Relaxed structures from a DFT study of C on Se's site in free-standing monolayer SnSe (puckered)

They can include metastable forms and reference structures, such as a clean host or a free molecule. Learned potentials proposed many of the starting structures, and made any amorphous part.

A slab (CSe49Sn50, charge +2), relaxed in r2SCAN+rVV10:
100
Lattice="20.8404 0 0 0 22.4615 0 0 0 19" pbc="T T F"
Sn 0.238 0.557 7.413
Se 2.104 20.765 7.672
Sn 0.008 17.836 8.247
Sn 20.81 4.639 8.251
Sn 16.566 0.176 8.438
Se 18.77 2.764 8.388
Sn 16.624 4.647 8.471
Sn 4.181 9.043 8.515
Sn 16.656 8.995 8.473
Sn 0.011 9.06 8.468
Sn 0.009 13.433 8.457
Sn 12.463 13.393 8.538
Sn 16.631 13.434 8.53
Sn 4.206 13.504 8.524
Sn 12.479 0.072 8.602
Sn 12.488 4.536 8.565
Sn 4.241 4.623 8.623
Sn 8.298 8.948 8.626
Sn 12.468 8.988 8.619
Sn 8.348 13.511 8.588
Sn 4.254 17.935 8.56
Sn 8.367 18.008 8.608
Sn 16.651 17.969 8.572
Sn 12.486 18.062 8.599
Sn 4.09 0.039 8.7
Sn 8.289 0.053 8.667
Sn 8.363 4.516 8.655
Se 18.704 11.593 8.747
Se 2.067 16.061 8.681
Se 18.843 20.848 8.727
Se 1.779 2.492 8.833
Se 14.607 2.684 8.782
Se 14.577 7.112 8.813
Se 18.777 7.141 8.752
Se 2.106 7.221 8.763
Se 10.42 11.51 8.81
Se 14.559 11.537 8.835
Se 2.125 11.599 8.762
Se 6.333 16.062 8.776
Se 18.764 16.089 8.765
Se 14.595 16.179 8.809
Se 14.644 20.693 8.846
Se 10.44 2.647 8.893
Se 6.201 2.672 8.887
Se 6.172 6.989 8.851
Se 10.355 7.054 8.89
Se 6.276 11.653 8.857
Se 10.463 16.179 8.885
Se 6.164 20.66 8.943
Se 10.395 20.676 8.911
C 20.189 22.169 9.338
Sn 1.068 21.002 10.008
Sn 19.483 1.413 10.557
Se 0.008 4.961 10.946
Se 0.198 18.7 10.873
Se 16.986 0.561 11.105
Se 16.738 4.865 11.145
Se 20.833 9.408 11.142
Se 20.819 13.772 11.124
Se 16.688 9.324 11.156
Se 4.184 9.377 11.191
Se 8.389 13.834 11.239
Se 12.528 13.827 11.2
Se 4.114 13.936 11.198
Se 16.675 13.872 11.21
Se 4.188 18.154 11.212
Se 16.704 18.364 11.243
Se 2.963 22.164 11.239
Se 12.629 0.444 11.268
Se 8.359 0.514 11.331
Se 4.018 4.854 11.273
Se 12.564 4.887 11.252
Se 8.278 9.341 11.281
Se 12.452 9.291 11.298
Se 8.323 18.389 11.292
Se 12.548 18.468 11.279
Sn 14.731 2.411 11.449
Se 8.243 4.8 11.372
Sn 2.033 6.84 11.436
Sn 18.726 6.801 11.424
Sn 2.08 11.266 11.444
Sn 18.764 11.26 11.431
Sn 18.782 15.653 11.429
Sn 2.055 15.756 11.373
Sn 18.635 20.23 11.383
Sn 1.363 2.461 11.506
Sn 6.117 6.736 11.545
Sn 14.693 6.758 11.492
Sn 14.576 11.145 11.508
Sn 6.239 11.265 11.528
Sn 10.34 11.269 11.499
Sn 10.405 15.677 11.547
Sn 14.558 15.71 11.482
Sn 6.133 15.907 11.484
Sn 14.581 20.314 11.515
Sn 10.533 2.279 11.572
Sn 6.503 2.555 11.552
Sn 10.541 6.79 11.55
Sn 6.103 20.08 11.587
Sn 10.406 20.278 11.577

A slab (CSe49Sn50, charge +2), relaxed in r2SCAN+rVV10:
100
Lattice="20.8404 0 0 0 22.4615 0 0 0 19" pbc="T T F"
Se 18.398 20.517 7.382
Sn 20.554 22.314 7.506
Se 2.067 20.517 7.776
Sn 16.46 0.244 8.044
Sn 0.068 17.839 8.078
Sn 0.045 4.588 8.244
Sn 16.633 17.87 8.176
Sn 12.375 0.131 8.412
Se 18.864 2.721 8.371
Sn 0.012 13.423 8.412
Sn 4.272 17.918 8.414
Sn 16.727 4.607 8.477
Sn 16.669 8.985 8.505
Sn 0.034 9.054 8.502
Sn 16.616 13.388 8.487
Sn 4.24 13.488 8.546
Sn 8.382 17.965 8.523
Sn 12.504 18.013 8.489
Se 14.54 20.793 8.526
Sn 4.076 22.457 8.536
Sn 8.267 0.071 8.57
Sn 12.446 4.579 8.564
Sn 4.206 9.074 8.574
Sn 12.483 13.423 8.609
Sn 8.389 13.518 8.642
Se 2.089 16.061 8.598
Se 18.756 16.086 8.574
Se 14.634 2.684 8.671
Sn 3.999 4.432 8.696
Sn 8.224 4.531 8.677
Sn 8.282 8.958 8.718
Sn 12.476 8.965 8.675
Se 18.717 11.579 8.738
Se 6.36 16.021 8.737
Se 10.368 2.728 8.846
Se 14.587 7.095 8.833
Se 18.791 7.149 8.804
Se 2.145 7.239 8.812
Se 2.132 11.611 8.785
Se 14.579 16.125 8.786
Se 6.186 20.66 8.775
Se 10.375 20.684 8.785
Se 6.092 2.585 8.932
Se 10.357 6.978 8.926
Se 6.216 7.083 8.939
Se 10.463 11.542 8.916
Se 14.537 11.501 8.862
Se 6.322 11.631 8.916
Se 10.486 16.145 8.857
Se 1.856 2.564 8.98
C 20.299 22.024 9.767
Sn 18.725 20.525 9.953
Sn 1.268 20.962 10.175
Sn 19.605 1.449 10.609
Se 20.789 18.754 10.726
Se 17.137 0.27 10.755
Se 16.94 18.736 10.769
Se 0.017 5.036 10.958
Se 12.556 0.465 11.1
Se 16.681 13.868 11.147
Se 20.796 13.862 11.066
Se 4.155 18.205 11.054
Se 12.632 18.524 11.138
Se 16.777 4.829 11.152
Se 16.695 9.335 11.191
Se 0.002 9.43 11.171
Se 4.111 13.971 11.202
Se 8.321 18.408 11.185
Sn 14.644 20.441 11.203
Se 3.263 22.16 11.18
Se 8.33 0.472 11.254
Sn 14.574 2.386 11.311
Se 12.628 4.775 11.274
Se 4.02 4.884 11.347
Se 4.182 9.429 11.258
Se 8.402 13.895 11.292
Se 12.571 13.897 11.28
Sn 18.748 15.718 11.263
Sn 2.061 15.819 11.301
Se 8.191 4.758 11.4
Se 12.461 9.246 11.356
Se 8.334 9.343 11.387
Sn 18.764 11.286 11.428
Sn 14.603 15.753 11.448
Sn 6.155 15.942 11.44
Sn 6.058 20.138 11.434
Sn 10.443 2.273 11.507
Sn 14.728 6.702 11.501
Sn 18.689 6.823 11.474
Sn 2.054 6.903 11.482
Sn 14.569 11.135 11.534
Sn 2.079 11.307 11.47
Sn 10.423 15.747 11.541
Sn 10.416 20.266 11.451
Sn 6.438 2.474 11.573
Sn 1.4 2.709 11.618
Sn 6.112 6.746 11.606
Sn 10.511 6.709 11.564
Sn 6.279 11.278 11.588
Sn 10.391 11.251 11.59

A slab (CSe49Sn50, charge +2), relaxed in r2SCAN+rVV10:
100
Lattice="20.8404 0 0 0 22.4615 0 0 0 19" pbc="T T F"
Sn 20.315 0.401 7.601
Sn 4.488 0.177 8.297
Sn 0.003 13.458 8.331
Sn 16.685 13.47 8.342
Sn 0.003 17.963 8.255
Sn 8.406 0.014 8.402
Sn 12.474 0.021 8.391
Sn 16.544 0.097 8.351
Se 2.003 2.276 8.449
Sn 0.053 4.453 8.367
Sn 8.404 4.575 8.431
Sn 12.427 4.574 8.409
Sn 16.52 4.626 8.41
Sn 0.023 8.999 8.369
Sn 4.137 9.005 8.379
Sn 8.273 8.991 8.427
Sn 12.509 8.999 8.442
Sn 16.757 8.966 8.386
Sn 4.163 13.481 8.35
Sn 8.361 13.457 8.386
Sn 12.534 13.47 8.392
Sn 4.158 17.983 8.359
Sn 8.366 17.997 8.382
Sn 12.52 17.989 8.385
Sn 16.684 18.04 8.351
Sn 4.27 4.604 8.544
Se 18.81 7.07 8.64
Se 10.458 11.537 8.64
Se 2.089 11.603 8.636
Se 18.755 11.605 8.644
Se 2.087 16.112 8.602
Se 6.204 16.16 8.632
Se 18.783 16.156 8.573
Se 18.733 20.829 8.6
Se 2.015 21.242 8.551
Se 18.849 2.589 8.662
Se 6.281 2.74 8.701
Se 10.414 2.668 8.731
Se 14.506 2.741 8.686
Se 6.149 7.021 8.68
Se 14.688 7.027 8.686
Se 2.098 7.155 8.689
Se 10.396 7.193 8.704
Se 6.275 11.641 8.667
Se 14.605 11.604 8.651
Se 10.441 16.125 8.671
Se 14.638 16.162 8.665
Se 6.317 20.599 8.663
Se 10.426 20.597 8.681
Se 14.574 20.637 8.676
C 1.104 0.457 9.14
Se 0.035 18.464 10.9
Se 4.24 0.43 10.991
Se 16.583 0.535 11.028
Sn 1.69 1.513 11.044
Se 0.082 4.833 11.02
Se 0 9.371 11.043
Se 16.715 9.351 11.049
Se 0.001 13.871 10.999
Se 4.158 13.872 11.024
Se 16.708 13.897 11.012
Se 4.039 18.52 11.016
Se 16.782 18.486 11.032
Se 8.313 0.411 11.074
Se 12.469 0.386 11.066
Se 16.818 4.738 11.111
Se 8.323 4.921 11.107
Se 12.459 4.978 11.094
Se 12.59 9.311 11.121
Se 4.174 9.395 11.051
Se 8.298 9.373 11.087
Se 8.346 13.885 11.054
Se 12.524 13.861 11.059
Se 8.319 18.35 11.057
Se 12.533 18.378 11.063
Se 4.118 4.818 11.186
Sn 18.808 20.339 11.243
Sn 2.043 20.351 11.162
Sn 18.523 2.482 11.331
Sn 18.886 6.713 11.317
Sn 2.08 11.247 11.317
Sn 10.419 11.202 11.316
Sn 14.674 11.24 11.326
Sn 18.779 11.243 11.326
Sn 6.214 11.275 11.347
Sn 2.067 15.732 11.283
Sn 6.255 15.721 11.307
Sn 14.604 15.726 11.329
Sn 10.446 15.757 11.34
Sn 18.783 15.758 11.258
Sn 6.261 20.276 11.34
Sn 10.385 2.246 11.399
Sn 6.251 2.334 11.391
Sn 14.458 2.317 11.363
Sn 2.08 6.748 11.367
Sn 6.183 6.723 11.391
Sn 10.354 6.817 11.396
Sn 14.5 6.816 11.356
Sn 10.417 20.203 11.363
Sn 14.588 20.264 11.352

A slab (CSe49Sn50), relaxed in r2SCAN+rVV10:
100
Lattice="20.8404 0 0 0 22.4615 0 0 0 19" pbc="T T F"
Sn 0.246 0.39 7.525
Sn 16.544 0.106 8.149
Sn 4.323 0.031 8.195
Sn 8.368 17.942 8.247
Se 2.157 20.753 8.159
Sn 8.348 0.014 8.281
Sn 12.485 0.074 8.267
Se 18.733 2.744 8.258
Sn 8.398 4.594 8.336
Sn 12.5 4.568 8.27
Sn 16.68 4.619 8.254
Sn 16.723 8.976 8.318
Sn 12.522 9.075 8.349
Sn 12.479 13.417 8.273
Sn 16.707 13.493 8.339
Sn 8.287 13.553 8.338
Sn 4.181 18.042 8.341
Sn 12.497 17.996 8.268
Sn 0.003 18.112 8.302
Sn 0.057 4.438 8.384
Sn 0.013 9.019 8.371
Sn 4.122 9.03 8.387
Sn 8.301 9.013 8.384
Sn 0.008 13.513 8.352
Sn 4.14 13.572 8.365
Sn 16.655 17.974 8.398
Se 14.574 2.717 8.487
Sn 4.263 4.635 8.452
Se 10.372 11.556 8.522
Se 6.272 16.1 8.515
Se 10.485 16.09 8.532
Se 14.61 16.131 8.537
Se 6.316 20.56 8.545
Se 10.43 20.64 8.511
Se 14.578 20.645 8.511
Se 10.438 2.684 8.553
Se 6.301 2.777 8.577
Se 6.111 7.004 8.605
Se 18.82 7.097 8.593
Se 10.406 7.223 8.592
Se 14.597 7.172 8.584
Se 14.644 11.626 8.565
Se 18.767 11.637 8.611
Se 2.089 11.652 8.624
Se 6.203 11.71 8.626
Se 2.014 16.214 8.576
Se 18.804 16.207 8.639
Se 18.743 20.816 8.626
Se 2.085 7.191 8.667
Se 1.818 2.251 8.894
C 20.013 22.144 9.373
Sn 0.916 21.291 10.429
Sn 19.267 1.44 10.586
Se 16.69 0.489 10.799
Se 4.376 0.301 10.882
Se 8.362 0.432 10.935
Se 12.538 0.442 10.927
Se 16.697 4.844 10.933
Se 12.514 4.927 10.941
Se 12.506 13.806 10.924
Se 8.409 18.315 10.906
Se 12.514 18.428 10.928
Se 20.838 4.841 11.035
Se 8.363 4.942 11.011
Se 0 9.402 11.041
Se 4.181 9.419 11.046
Se 8.261 9.379 11.027
Se 12.499 9.429 11.008
Se 16.693 9.366 10.977
Se 8.348 13.904 10.977
Se 16.69 13.926 11.014
Se 20.831 13.885 11.011
Se 4.11 14.012 11.026
Se 4.21 18.3 10.977
Se 0.047 18.79 10.955
Se 4.08 4.791 11.1
Se 16.58 18.34 11.063
Sn 6.29 2.287 11.239
Sn 10.437 2.284 11.217
Sn 14.639 2.39 11.153
Sn 14.662 6.739 11.244
Sn 14.608 11.233 11.24
Sn 10.368 11.303 11.206
Sn 10.392 15.717 11.209
Sn 14.537 15.71 11.212
Sn 2.059 15.852 11.241
Sn 6.141 15.979 11.216
Sn 6.23 20.131 11.228
Sn 10.406 20.26 11.181
Sn 14.513 20.327 11.189
Sn 2.013 6.697 11.33
Sn 6.18 6.691 11.296
Sn 18.791 6.684 11.265
Sn 10.451 6.803 11.26
Sn 18.759 11.243 11.279
Sn 2.075 11.271 11.291
Sn 6.225 11.302 11.289
Sn 18.769 15.738 11.284
Sn 18.501 20.252 11.261
Sn 2.002 1.48 11.475

A slab (CSe49Sn50), relaxed in r2SCAN+rVV10:
100
Lattice="20.8404 0 0 0 22.4615 0 0 0 19" pbc="T T F"
Sn 0.25 0.236 7.684
Sn 4.297 0.042 8.237
Sn 16.586 0.086 8.203
Sn 20.801 4.444 8.233
Sn 16.689 4.539 8.244
Sn 12.506 0.037 8.293
Se 18.714 2.648 8.3
Sn 12.525 4.544 8.265
Sn 4.312 4.636 8.343
Sn 8.447 4.607 8.292
Sn 4.11 9.015 8.325
Sn 16.702 8.996 8.276
Sn 20.838 9.023 8.309
Sn 12.569 9.085 8.318
Sn 12.459 13.415 8.302
Sn 0.005 13.528 8.322
Sn 16.711 13.52 8.322
Sn 4.132 13.579 8.35
Sn 8.256 13.566 8.341
Sn 8.342 17.957 8.293
Sn 12.474 18.002 8.299
Sn 20.825 18.109 8.315
Se 2.187 20.715 8.324
Sn 8.356 22.459 8.287
Sn 8.386 9.08 8.364
Sn 16.626 17.944 8.394
Sn 4.159 18.056 8.366
Se 14.576 2.674 8.509
Se 6.36 2.788 8.526
Se 6.089 6.976 8.541
Se 18.778 7.128 8.531
Se 10.314 11.507 8.513
Se 6.267 16.096 8.535
Se 14.563 16.089 8.535
Se 10.434 20.613 8.541
Se 1.861 2.374 8.589
Se 10.453 2.675 8.558
Se 2.069 7.169 8.571
Se 14.606 7.165 8.563
Se 10.449 7.253 8.56
Se 18.764 11.648 8.575
Se 2.08 11.658 8.579
Se 6.196 11.705 8.597
Se 14.621 11.659 8.55
Se 10.452 16.111 8.566
Se 2.014 16.211 8.58
Se 18.771 16.179 8.6
Se 6.293 20.582 8.576
Se 14.586 20.622 8.555
Se 18.793 20.816 8.707
C 20.066 22.084 9.604
Sn 19.291 1.425 10.694
Sn 1.01 21.228 10.723
Se 8.387 0.417 10.938
Se 4.321 0.493 10.903
Se 16.701 0.456 10.858
Se 16.699 4.841 10.919
Se 20.802 4.847 10.904
Se 12.534 4.926 10.931
Se 16.692 9.383 10.94
Se 12.544 0.426 10.954
Se 3.981 4.672 11.019
Se 8.408 5.01 10.969
Se 8.198 9.3 11.029
Se 4.15 9.412 10.985
Se 12.516 9.45 10.985
Se 20.838 9.388 10.981
Se 12.452 13.77 10.956
Se 8.335 13.878 10.984
Se 16.68 13.915 10.997
Se 20.826 13.892 10.984
Se 4.104 13.986 11.014
Se 4.212 18.282 11.007
Se 8.371 18.342 10.961
Se 12.503 18.403 10.962
Se 20.83 18.644 10.966
Se 16.562 18.285 11.058
Sn 2.264 2.298 11.23
Sn 6.36 2.32 11.196
Sn 10.467 2.269 11.221
Sn 14.666 2.353 11.182
Sn 1.984 6.677 11.227
Sn 14.676 6.735 11.223
Sn 18.766 6.703 11.198
Sn 6.32 6.807 11.201
Sn 10.521 6.837 11.23
Sn 18.769 11.247 11.24
Sn 2.061 11.271 11.243
Sn 10.383 11.292 11.191
Sn 14.628 11.26 11.227
Sn 10.363 15.701 11.235
Sn 14.532 15.693 11.211
Sn 2.05 15.844 11.245
Sn 6.12 15.959 11.233
Sn 6.207 20.143 11.248
Sn 10.408 20.254 11.213
Sn 14.533 20.278 11.227
Sn 6.185 11.288 11.256
Sn 18.765 15.754 11.256
Sn 18.555 20.185 11.316

A slab (CSe49Sn50), relaxed in r2SCAN+rVV10:
100
Lattice="20.8404 0 0 0 22.4615 0 0 0 19" pbc="T T F"
Se 2.171 2.732 7.698
Sn 4.291 4.655 8.027
Sn 20.722 22.377 8.025
Sn 16.596 22.41 8.13
Sn 20.781 4.484 8.191
Sn 8.411 4.558 8.184
Sn 20.79 18.03 8.231
Sn 4.173 22.403 8.16
Sn 8.31 0.038 8.285
Sn 12.472 0.007 8.259
Sn 12.54 4.531 8.255
Sn 16.724 4.496 8.317
Sn 0.017 9.041 8.283
Sn 4.158 9.066 8.28
Sn 8.375 9.111 8.29
Sn 12.514 9.076 8.343
Sn 20.833 13.545 8.339
Sn 4.143 13.581 8.349
Sn 16.63 17.989 8.306
Se 6.29 2.727 8.37
Se 2.061 7.138 8.433
Se 6.289 7.229 8.445
Sn 16.684 9.002 8.37
Sn 12.536 13.458 8.405
Sn 16.696 13.523 8.362
Sn 8.284 13.56 8.402
Sn 8.354 17.903 8.376
Sn 12.47 17.978 8.356
Sn 4.104 18.057 8.4
Se 18.77 2.596 8.507
Se 10.442 2.655 8.48
Se 14.612 2.675 8.515
Se 18.849 7.097 8.531
Se 18.722 16.124 8.539
Se 14.511 20.539 8.49
Se 2.155 20.562 8.492
Se 18.66 20.557 8.51
Se 10.425 7.207 8.551
Se 14.6 7.173 8.555
Se 14.682 11.542 8.615
Se 10.452 11.639 8.575
Se 2.086 11.679 8.566
Se 6.182 11.655 8.599
Se 18.744 11.657 8.59
Se 10.439 16.01 8.64
Se 6.305 16.073 8.579
Se 14.539 16.128 8.625
Se 2.025 16.164 8.576
Se 6.235 20.613 8.618
Se 10.379 20.65 8.568
Sn 1.667 1.93 10.091
C 0.151 0.415 10.202
Se 4.238 4.91 10.718
Se 16.659 0.305 10.767
Se 3.902 0.768 10.81
Se 12.519 0.424 10.92
Se 8.276 0.507 10.924
Se 0.558 4.201 10.886
Se 8.335 4.894 10.864
Se 12.495 4.888 10.922
Se 20.789 18.535 10.853
Sn 6.276 2.491 11.048
Se 16.691 4.945 10.982
Se 4.113 9.315 10.962
Se 0.034 9.433 10.953
Se 8.299 9.421 10.965
Se 12.498 9.403 11.02
Se 16.685 13.935 11.024
Se 20.811 13.89 11.002
Se 4.103 13.979 11.014
Se 8.354 18.365 11.042
Se 12.453 18.418 11.004
Se 16.622 18.383 10.983
Sn 19.267 1.643 11.066
Sn 2.147 6.619 11.06
Sn 6.267 6.802 11.102
Se 16.821 9.219 11.078
Se 8.34 13.796 11.063
Se 12.577 13.765 11.088
Se 4.224 18.242 11.051
Sn 1.388 21.106 11.081
Sn 14.679 2.221 11.165
Sn 10.421 2.299 11.156
Sn 10.443 6.763 11.196
Sn 14.569 6.754 11.22
Sn 18.588 6.928 11.178
Sn 6.199 11.244 11.248
Sn 2.095 11.282 11.226
Sn 10.345 11.334 11.246
Sn 2.03 15.841 11.247
Sn 18.771 15.822 11.214
Sn 18.653 20.217 11.187
Sn 10.409 20.286 11.241
Sn 14.558 20.316 11.181
Sn 14.539 11.232 11.262
Sn 18.83 11.275 11.253
Sn 10.392 15.624 11.302
Sn 14.591 15.743 11.289
Sn 6.101 15.934 11.267
Sn 6.199 20.12 11.273

A slab (CSe49Sn50), relaxed in r2SCAN+rVV10:
100
Lattice="20.8404 0 0 0 22.4615 0 0 0 19" pbc="T T F"
Sn 8.34 0.042 8.028
Sn 12.502 0.041 8.029
Sn 4.206 0.127 8.008
Sn 16.636 0.128 8.01
Sn 0.001 4.47 7.998
Sn 4.137 4.505 8.025
Sn 16.706 4.504 8.028
Sn 0 17.934 8.012
Sn 8.337 18.041 8.034
Sn 12.505 18.041 8.035
Sn 8.322 4.514 8.069
Sn 12.519 4.516 8.071
Sn 0 8.998 8.075
Sn 4.171 9.006 8.074
Sn 8.345 9.001 8.075
Sn 12.497 8.999 8.076
Sn 16.67 9.006 8.075
Sn 0 13.483 8.07
Sn 4.178 13.487 8.067
Sn 8.337 13.526 8.065
Sn 12.504 13.527 8.066
Sn 16.663 13.487 8.067
Sn 4.151 18.002 8.068
Sn 16.691 18.001 8.068
Se 6.242 20.647 8.243
Se 14.599 20.647 8.246
Se 2.022 20.695 8.224
Se 18.818 20.695 8.223
Se 6.224 2.624 8.303
Se 14.616 2.626 8.305
Se 10.421 2.665 8.295
Se 2.086 7.144 8.342
Se 10.42 7.107 8.33
Se 18.755 7.145 8.342
Se 6.268 7.163 8.337
Se 14.573 7.162 8.338
Se 2.09 11.632 8.335
Se 6.27 11.635 8.335
Se 14.57 11.635 8.336
Se 18.751 11.632 8.336
Se 10.421 11.69 8.333
Se 2.092 16.104 8.31
Se 18.749 16.104 8.31
Se 6.213 16.187 8.308
Se 10.42 16.159 8.282
Se 14.628 16.187 8.309
Se 10.421 20.63 8.288
Se 2.093 2.656 8.357
Se 18.75 2.654 8.359
Sn 0 22.348 8.601
C 0.004 0.882 10.4
Se 4.127 0.341 10.665
Se 16.714 0.342 10.667
Se 8.322 0.413 10.695
Se 12.519 0.413 10.696
Se 0 4.852 10.658
Se 4.178 4.884 10.686
Se 8.319 4.86 10.733
Se 12.521 4.861 10.736
Se 16.664 4.884 10.689
Se 0.001 9.386 10.739
Se 4.177 9.386 10.741
Se 8.364 9.399 10.738
Se 12.477 9.399 10.739
Se 16.664 9.385 10.742
Se 0 13.884 10.735
Se 4.179 13.893 10.729
Se 8.327 13.949 10.724
Se 12.514 13.95 10.724
Se 16.662 13.893 10.73
Se 0.001 18.383 10.666
Se 8.316 18.413 10.691
Se 12.524 18.412 10.691
Se 4.109 18.461 10.727
Se 16.732 18.46 10.728
Sn 2.051 20.294 10.934
Sn 6.226 20.331 10.923
Sn 14.615 20.332 10.926
Sn 18.79 20.291 10.934
Sn 1.78 2.038 10.987
Sn 19.065 2.036 10.988
Sn 6.181 2.24 10.97
Sn 14.661 2.24 10.971
Sn 10.421 2.274 10.961
Sn 2.086 6.703 10.999
Sn 6.225 6.735 10.999
Sn 10.42 6.716 10.994
Sn 14.616 6.735 11
Sn 18.756 6.704 10.999
Sn 2.086 11.241 11.002
Sn 6.262 11.246 10.998
Sn 14.578 11.245 10.999
Sn 18.755 11.241 11.002
Sn 10.421 11.272 10.999
Sn 2.085 15.742 10.981
Sn 18.756 15.742 10.982
Sn 6.249 15.785 10.978
Sn 10.421 15.831 10.952
Sn 14.592 15.785 10.979
Sn 10.421 20.259 10.957

A slab (CSe49Sn50), relaxed in r2SCAN+rVV10:
100
Lattice="20.8404 0 0 0 22.4615 0 0 0 19" pbc="T T F"
Sn 20.659 22.408 7.769
Sn 16.54 0.127 8.126
Se 2.206 2.591 8.064
Sn 0.067 4.328 8.055
Sn 4.196 4.498 8.088
Sn 20.801 18.068 8.1
Sn 4.352 22.44 8.105
Sn 8.358 0.002 8.224
Sn 12.455 0.058 8.188
Sn 8.315 4.559 8.164
Sn 12.383 4.632 8.204
Sn 16.572 4.617 8.227
Sn 16.752 8.92 8.186
Sn 0.032 9.001 8.16
Sn 4.13 9.019 8.158
Sn 8.217 9.123 8.233
Sn 12.372 9.168 8.246
Sn 16.695 13.51 8.19
Sn 20.814 13.525 8.175
Sn 4.084 13.607 8.241
Sn 8.425 17.973 8.246
Sn 12.523 17.983 8.249
Sn 16.637 18.045 8.191
Sn 12.594 13.474 8.25
Sn 8.282 13.557 8.287
Se 18.552 20.647 8.258
Se 6.311 2.667 8.413
Se 14.469 2.795 8.438
Se 14.853 6.857 8.448
Se 2.102 7.13 8.389
Se 18.834 7.126 8.418
Se 18.771 11.637 8.434
Se 18.736 16.186 8.408
Sn 4.237 17.955 8.352
Se 19.126 2.233 8.517
Se 10.383 2.694 8.471
Se 6.225 7.194 8.467
Se 10.327 7.305 8.47
Se 10.607 11.463 8.453
Se 14.648 11.628 8.485
Se 2.067 11.691 8.466
Se 6.186 11.761 8.486
Se 6.377 16.019 8.465
Se 10.469 16.099 8.529
Se 14.604 16.123 8.512
Se 2.057 16.215 8.457
Se 6.336 20.534 8.492
Se 10.441 20.608 8.485
Se 14.535 20.67 8.459
Se 2.234 20.691 8.572
C 0.976 21.965 9.607
Sn 1.687 1.452 10.493
Se 4.227 0.415 10.749
Se 0.113 4.797 10.729
Se 20.72 18.448 10.743
Se 12.461 0.459 10.85
Se 16.563 0.527 10.799
Se 4.151 4.813 10.769
Se 8.298 4.946 10.831
Se 0.025 9.375 10.832
Se 4.125 9.421 10.825
Se 16.755 9.35 10.849
Se 20.804 13.928 10.835
Se 8.317 0.414 10.878
Se 16.982 4.579 10.894
Se 12.395 5.04 10.873
Se 12.727 9.172 10.902
Se 8.237 9.519 10.906
Se 8.52 13.68 10.936
Se 12.576 13.863 10.924
Se 16.707 13.891 10.856
Se 4.082 14.014 10.912
Se 8.399 18.369 10.913
Se 12.531 18.389 10.91
Se 16.697 18.506 10.865
Sn 18.732 20.397 10.908
Se 4.344 18.152 11
Sn 6.196 2.325 11.092
Sn 10.347 2.296 11.135
Sn 14.487 2.366 11.101
Sn 18.674 2.355 11.138
Sn 18.919 6.614 11.074
Sn 2.102 6.677 11.053
Sn 6.143 6.717 11.12
Sn 10.294 6.87 11.134
Sn 14.456 6.898 11.106
Sn 14.692 11.172 11.144
Sn 18.796 11.239 11.102
Sn 2.047 11.261 11.126
Sn 10.277 11.396 11.131
Sn 1.984 15.845 11.132
Sn 18.737 15.793 11.087
Sn 14.565 20.312 11.132
Sn 6.127 11.333 11.152
Sn 10.485 15.682 11.19
Sn 14.625 15.741 11.168
Sn 6.111 15.926 11.171
Sn 6.281 20.179 11.168
Sn 10.444 20.26 11.16
Sn 1.583 20.568 11.231

A slab (CSe49Sn50, charge +1, net moment 1 μB), relaxed in r2SCAN+rVV10:
100
Lattice="20.8404 0 0 0 22.4615 0 0 0 19" pbc="T T F"
Sn 20.412 0.235 7.607
Sn 4.283 0.085 8.34
Sn 16.547 0.096 8.289
Sn 0.073 4.52 8.284
Sn 4.159 4.545 8.35
Sn 0.009 17.94 8.314
Sn 8.344 0.032 8.418
Sn 12.455 0.021 8.376
Se 2.124 2.698 8.396
Sn 8.298 4.507 8.395
Sn 12.407 4.576 8.418
Sn 16.567 4.593 8.406
Sn 0.019 9.022 8.39
Sn 4.177 9.015 8.399
Sn 16.722 9.014 8.421
Sn -0.002 13.48 8.399
Sn 4.177 13.493 8.427
Sn 16.668 13.495 8.419
Sn 8.367 18.015 8.434
Sn 12.517 18.01 8.443
Sn 16.683 18.037 8.378
Se 18.652 20.7 8.382
Sn 8.301 9.046 8.455
Sn 12.508 8.964 8.481
Sn 8.409 13.442 8.463
Sn 12.553 13.522 8.47
Sn 4.205 17.936 8.476
Se 18.977 2.461 8.627
Se 6.228 2.624 8.624
Se 14.52 2.743 8.632
Se 2.102 7.147 8.642
Se 2.108 16.082 8.647
Se 18.757 16.132 8.634
Se 14.56 20.64 8.644
Se 10.385 2.662 8.687
Se 14.725 6.974 8.667
Se 6.263 7.171 8.708
Se 10.407 7.169 8.697
Se 18.765 7.172 8.654
Se 2.093 11.635 8.685
Se 6.296 11.637 8.705
Se 10.534 11.558 8.718
Se 14.58 11.643 8.724
Se 18.748 11.617 8.675
Se 6.262 16.115 8.688
Se 10.425 16.151 8.726
Se 14.627 16.166 8.725
Se 6.258 20.622 8.666
Se 10.412 20.603 8.682
Se 1.989 20.833 8.696
C 0.893 22.297 9.319
Sn 1.504 1.414 10.752
Se 4.086 0.416 10.999
Se 12.474 0.415 11.04
Se 16.627 0.5 10.969
Se 4.145 4.836 11.029
Se 0.044 4.874 10.967
Se 0.002 18.395 10.961
Se 16.817 18.56 11.038
Sn 18.873 20.42 11.047
Se 8.284 0.412 11.084
Se 16.874 4.681 11.088
Se 8.289 4.869 11.066
Se 12.467 4.937 11.103
Se 0.009 9.37 11.065
Se 4.173 9.393 11.073
Se 8.36 9.404 11.135
Se 16.683 9.383 11.091
Se 8.396 13.844 11.124
Se 4.18 13.875 11.101
Se 12.535 13.935 11.14
Se 16.69 13.885 11.087
Se 20.83 13.878 11.065
Se 4.147 18.373 11.139
Se 8.313 18.41 11.1
Se 12.537 18.408 11.109
Se 12.621 9.238 11.155
Sn 6.136 2.319 11.306
Sn 14.512 2.305 11.302
Sn 18.645 2.422 11.276
Sn 2.092 6.718 11.311
Sn 18.873 6.717 11.315
Sn 14.531 6.766 11.332
Sn 18.774 11.244 11.349
Sn 2.072 15.73 11.326
Sn 18.765 15.763 11.315
Sn 2.099 20.188 11.328
Sn 6.255 20.294 11.343
Sn 14.616 20.313 11.323
Sn 10.355 2.259 11.354
Sn 6.17 6.708 11.369
Sn 10.331 6.763 11.369
Sn 2.084 11.237 11.354
Sn 10.465 11.186 11.382
Sn 14.645 11.233 11.387
Sn 6.239 11.257 11.378
Sn 6.292 15.698 11.364
Sn 10.453 15.781 11.393
Sn 14.618 15.77 11.385
Sn 10.424 20.259 11.361
